Relaxed structures from a DFT study of one Na atom on free-standing monolayer 1H-MoS2 with Nb in place of one Mo

They can include metastable forms and reference structures, such as a clean host or a free molecule. Learned potentials proposed many of the starting structures, and made any amorphous part.

A slab (Mo26NaNbS54), relaxed in r2SCAN+rVV10:
82
Lattice="14.2758 8.2421 0 -14.2758 8.2421 0 0 0 17" pbc="T T F"
S 3.175 1.832 5.949
S -0.001 1.873 5.933
S -4.759 4.577 5.94
S -1.592 4.588 5.94
S 1.59 4.589 5.941
S 4.757 4.577 5.941
S 7.927 4.575 5.939
S -9.506 7.323 5.941
S -6.342 7.323 5.937
S -3.174 7.329 5.936
S -0.001 7.328 5.938
S 3.171 7.329 5.936
S 6.34 7.322 5.937
S 9.504 7.323 5.941
S 12.652 7.303 5.934
S -7.932 10.072 5.941
S -4.764 10.07 5.937
S -1.588 10.073 5.94
S 1.585 10.072 5.94
S 4.762 10.07 5.936
S 7.93 10.071 5.94
S 11.099 10.074 5.949
S -3.181 12.81 5.941
S -0.001 12.815 5.948
S 3.179 12.809 5.94
S 6.347 12.818 5.938
S 1.622 15.546 5.933
Mo 4.762 2.748 7.501
Mo -1.604 2.768 7.503
Mo 1.601 2.768 7.503
Mo -6.344 5.493 7.495
Mo -3.176 5.503 7.496
Mo -0.001 5.501 7.497
Mo 3.174 5.503 7.497
Mo 6.342 5.493 7.496
Mo 9.509 5.489 7.498
Mo -11.077 8.243 7.503
Mo -7.922 8.238 7.497
Mo -4.76 8.24 7.494
Mo -1.588 8.242 7.495
Mo 1.586 8.242 7.495
Mo 4.758 8.24 7.494
Mo 7.92 8.238 7.497
Mo 11.074 8.243 7.503
Nb 14.275 8.241 7.499
Mo -6.347 10.986 7.496
Mo -3.181 10.98 7.497
Mo -0.001 10.983 7.5
Mo 3.179 10.98 7.496
Mo 6.345 10.986 7.495
Mo 9.512 10.99 7.5
Mo -1.599 13.709 7.504
Mo 1.596 13.71 7.503
Mo 4.765 13.731 7.497
S 3.18 1.835 9.056
S -0.001 1.891 9.075
S -4.761 4.582 9.053
S -1.595 4.598 9.055
S 1.593 4.599 9.056
S 4.759 4.582 9.054
S 7.925 4.574 9.053
S -9.496 7.32 9.056
S -6.34 7.322 9.053
S -3.175 7.331 9.053
S -0.001 7.331 9.052
S 3.172 7.331 9.052
S 6.337 7.323 9.053
S 9.494 7.321 9.056
S 12.636 7.294 9.075
S -7.927 10.071 9.054
S -4.764 10.068 9.053
S -1.591 10.068 9.053
S 1.589 10.068 9.053
S 4.763 10.068 9.052
S 7.925 10.071 9.053
S 11.093 10.077 9.056
S -3.188 12.802 9.056
S -0.001 12.808 9.056
S 3.186 12.802 9.055
S 6.349 12.816 9.053
S 1.638 15.536 9.075
Na -0.001 -0.001 11.067

A slab (Mo26NaNbS54), relaxed in r2SCAN+rVV10:
82
Lattice="14.2758 8.2421 0 -14.2758 8.2421 0 0 0 17" pbc="T T F"
S 3.174 1.832 5.939
S -0.002 1.871 5.916
S -7.927 4.577 5.931
S -4.758 4.578 5.931
S -1.59 4.588 5.931
S 1.587 4.588 5.931
S 4.755 4.578 5.931
S 7.924 4.577 5.932
S -12.651 7.307 5.925
S -9.503 7.325 5.933
S -6.339 7.324 5.929
S -3.172 7.329 5.93
S -0.002 7.329 5.932
S 3.169 7.329 5.93
S 6.336 7.323 5.929
S 9.5 7.324 5.933
S 12.647 7.307 5.925
S -7.931 10.072 5.932
S -4.762 10.071 5.931
S -1.587 10.073 5.936
S 1.584 10.072 5.935
S 4.759 10.071 5.93
S 7.928 10.071 5.931
S 11.098 10.074 5.938
S -3.184 12.812 5.935
S -0.002 12.816 5.949
S 3.181 12.812 5.934
Nb -0.002 0.006 7.491
Mo -4.764 2.749 7.489
Mo 4.761 2.749 7.49
Mo -1.597 2.764 7.492
Mo 1.594 2.765 7.492
Mo -9.508 5.491 7.491
Mo -6.341 5.494 7.487
Mo -3.174 5.501 7.488
Mo -0.002 5.501 7.489
Mo 3.171 5.501 7.488
Mo 6.338 5.494 7.488
Mo 9.505 5.491 7.492
Mo -11.073 8.245 7.496
Mo -7.92 8.239 7.489
Mo -4.758 8.241 7.488
Mo -1.588 8.241 7.49
Mo 1.585 8.241 7.49
Mo 4.755 8.241 7.487
Mo 7.916 8.239 7.489
Mo 11.07 8.245 7.496
Mo -6.348 10.987 7.489
Mo -3.181 10.983 7.492
Mo -0.001 10.977 7.498
Mo 3.177 10.982 7.491
Mo 6.344 10.987 7.488
Mo -1.607 13.718 7.495
Mo 1.603 13.718 7.494
S -3.182 1.84 9.045
S 3.179 1.84 9.045
S -7.924 4.575 9.045
S -4.759 4.581 9.044
S -1.592 4.592 9.047
S 1.589 4.592 9.047
S 4.755 4.581 9.045
S 7.92 4.575 9.046
S -9.493 7.323 9.049
S -6.337 7.323 9.045
S -3.174 7.327 9.046
S -0.002 7.327 9.046
S 3.171 7.328 9.046
S 6.334 7.323 9.046
S 9.49 7.324 9.049
S -7.929 10.072 9.045
S -4.765 10.068 9.046
S -1.594 10.065 9.049
S 1.591 10.065 9.048
S 4.762 10.069 9.046
S 7.926 10.073 9.045
S -0.001 12.807 9.044
S 3.188 12.808 9.049
S -0.002 1.877 9.069
S -12.639 7.313 9.065
S 12.636 7.313 9.066
S -3.192 12.808 9.05
Na -0.002 14.713 11.084
